Relaxed structures: Immm Na2PtO2(001) on Pnma YScO3(100)

3 cells of Na2PtO2(001) on 1 of YScO3(100), with [110] along [001]; the film is strained by +2.2% and −2.1% in the plane and +0.0% along its normal. The learned potential PET-MAD placed the film on the substrate, for up to three pairs of terminations. DFT then relaxed up to 6 Å on each side of the interface, with the rest of the substrate held and the rest of the film rigid, and the same atoms of each slab alone.

The interface (24 Na, 66 O, 12 Pt, 14 Sc and 14 Y atoms), relaxed in r2SCAN+rVV10:
130
Lattice="5.4169 0 0 0 7.8883 0 0 0 51.2" pbc="T T F"
O 3.432 0.138 6.866
O 3.432 3.809 6.864
O 0.574 1.974 7.312
Y 2.796 5.918 7.539
Sc 5.248 0.116 7.722
Sc 5.247 3.831 7.721
Y 2.654 1.975 7.876
O 4.911 5.918 7.875
O 1.573 4.487 8.821
O 1.574 7.346 8.821
O 4.4 0.506 9.47
O 4.399 3.435 9.468
O 1.989 1.973 10.143
Y 0.148 5.917 10.136
Sc 2.673 0.02 10.505
Sc 2.672 3.925 10.506
O 3.386 5.917 10.753
Y 5.303 1.973 10.896
O 1.044 4.484 11.651
O 1.046 7.349 11.652
O 3.734 0.532 12.262
O 3.734 3.413 12.262
O 0.702 1.972 13.038
Y 2.606 5.916 13
Sc 0 0 13.364
Sc 0 3.944 13.364
Y 2.811 1.972 13.728
O 4.715 5.916 13.69
O 1.683 4.476 14.466
O 1.683 7.357 14.466
O 4.392 0.532 15.12
O 4.392 3.413 15.12
O 2.006 1.972 15.895
Y 0.102 5.916 15.857
Sc 2.708 0 16.221
Sc 2.708 3.944 16.221
O 3.41 5.916 16.547
Y 5.314 1.972 16.585
O 1.025 4.476 17.323
O 1.025 7.357 17.323
O 3.734 0.532 17.977
O 3.734 3.413 17.977
Y 2.606 5.916 18.715
O 0.702 1.972 18.753
Sc 0 0 19.079
Sc 0 3.944 19.079
Y 2.811 1.972 19.443
O 4.715 5.916 19.405
O 1.683 4.476 20.18
O 1.683 7.357 20.18
O 4.396 0.542 20.819
O 4.368 3.366 20.811
Y 0.124 5.956 21.545
O 1.996 1.97 21.674
Sc 2.719 3.928 21.897
Sc 2.75 0.03 21.955
O 3.407 5.913 22.183
Y 5.261 1.956 22.375
O 0.989 4.431 22.966
O 1.048 7.391 23.027
O 3.87 0.595 23.627
O 3.748 3.461 23.688
Y 2.718 5.859 24.327
Sc 0.047 4.121 24.714
O 0.448 1.979 24.81
Sc 0.225 7.755 24.861
O 4.764 5.965 24.994
Y 2.621 2.022 25.11
O 2.136 7.6 25.527
O 1.81 4.216 25.62
Na 2.035 5.608 27.309
Na 3.631 7.811 27.273
O 2.462 1.821 27.423
Na 0.534 2.995 27.395
O 4.191 4.44 27.488
O 0.331 7.212 27.48
Pt 1.35 0.564 28.733
Pt 3.249 3.165 28.761
Pt 4.958 5.827 28.77
O 2.261 1.875 30.05
O 4.077 4.497 30.085
O 0.422 7.209 30.053
Na 4.062 0.613 30.436
Na 0.476 3.208 30.474
Na 2.263 5.856 30.451
Na 1.36 0.591 31.788
Na 3.162 3.206 31.788
Na 4.967 5.849 31.785
O 4.973 1.904 32.16
O 1.362 4.537 32.156
O 3.166 7.165 32.156
Pt 4.068 0.592 33.455
Pt 0.457 3.221 33.455
Pt 2.263 5.851 33.455
O 4.969 1.907 34.761
O 1.357 4.537 34.761
O 3.163 7.166 34.761
Na 1.357 0.593 35.107
Na 3.163 3.222 35.107
Na 4.969 5.851 35.107
Na 4.066 0.592 36.479
Na 0.455 3.221 36.479
Na 2.261 5.851 36.479
O 2.26 1.906 36.825
O 4.066 4.535 36.825
O 0.455 7.165 36.825
Pt 1.36 0.592 38.13
Pt 3.165 3.221 38.13
Pt 4.971 5.851 38.13
O 2.26 1.907 39.436
O 4.066 4.537 39.436
O 0.455 7.166 39.436
Na 4.067 0.593 39.81
Na 0.456 3.222 39.81
Na 2.261 5.852 39.81
Na 1.355 0.59 41.141
Na 3.16 3.219 41.141
Na 4.966 5.849 41.141
O 4.969 1.911 41.549
O 1.358 4.541 41.549
O 3.163 7.17 41.549
Pt 4.073 0.592 42.856
Pt 0.462 3.222 42.856
Pt 2.268 5.851 42.856
O 4.98 1.904 44.139
O 1.368 4.534 44.139
O 3.174 7.163 44.139
Na 1.358 0.576 44.328
Na 3.164 3.205 44.328
Na 4.97 5.835 44.328

The strained slab of Immm Na2PtO2(001) alone (24 Na, 24 O and 12 Pt atoms), relaxed in r2SCAN+rVV10:
60
Lattice="5.4169 0 0 0 7.8883 0 0 0 30.24" pbc="T T F"
Na 4.062 0.569 6.603
Na 0.45 3.197 6.609
Na 2.255 5.825 6.6
O 2.268 1.899 6.779
O 4.073 4.529 6.779
O 0.462 7.158 6.779
Pt 1.361 0.587 8.07
Pt 3.167 3.216 8.07
Pt 4.973 5.846 8.07
O 2.26 1.904 9.38
O 4.066 4.533 9.38
O 0.455 7.163 9.381
Na 4.066 0.588 9.779
Na 0.455 3.219 9.781
Na 2.259 5.846 9.779
Na 1.359 0.59 11.103
Na 3.163 3.217 11.104
Na 4.969 5.847 11.107
O 4.97 1.903 11.484
O 1.358 4.532 11.484
O 3.163 7.162 11.484
Pt 4.066 0.588 12.782
Pt 0.455 3.218 12.782
Pt 2.26 5.847 12.782
O 4.967 1.904 14.088
O 1.355 4.533 14.088
O 3.161 7.162 14.088
Na 1.355 0.589 14.434
Na 3.161 3.218 14.434
Na 4.966 5.848 14.434
Na 4.064 0.588 15.805
Na 0.453 3.218 15.805
Na 2.259 5.847 15.805
O 2.258 1.902 16.151
O 4.064 4.532 16.151
O 0.452 7.161 16.151
Pt 1.358 0.588 17.456
Pt 3.163 3.218 17.456
Pt 4.969 5.847 17.456
O 2.258 1.904 18.762
O 4.064 4.533 18.762
O 0.452 7.162 18.762
Na 4.065 0.589 19.136
Na 0.454 3.219 19.136
Na 2.259 5.848 19.136
Na 1.352 0.586 20.468
Na 3.158 3.215 20.468
Na 4.964 5.845 20.468
O 4.967 1.908 20.875
O 1.355 4.537 20.875
O 3.161 7.167 20.875
Pt 4.071 0.589 22.183
Pt 0.46 3.218 22.183
Pt 2.265 5.848 22.183
O 4.978 1.901 23.465
O 1.366 4.53 23.465
O 3.172 7.16 23.465
Na 1.356 0.573 23.655
Na 3.162 3.202 23.655
Na 4.967 5.831 23.655
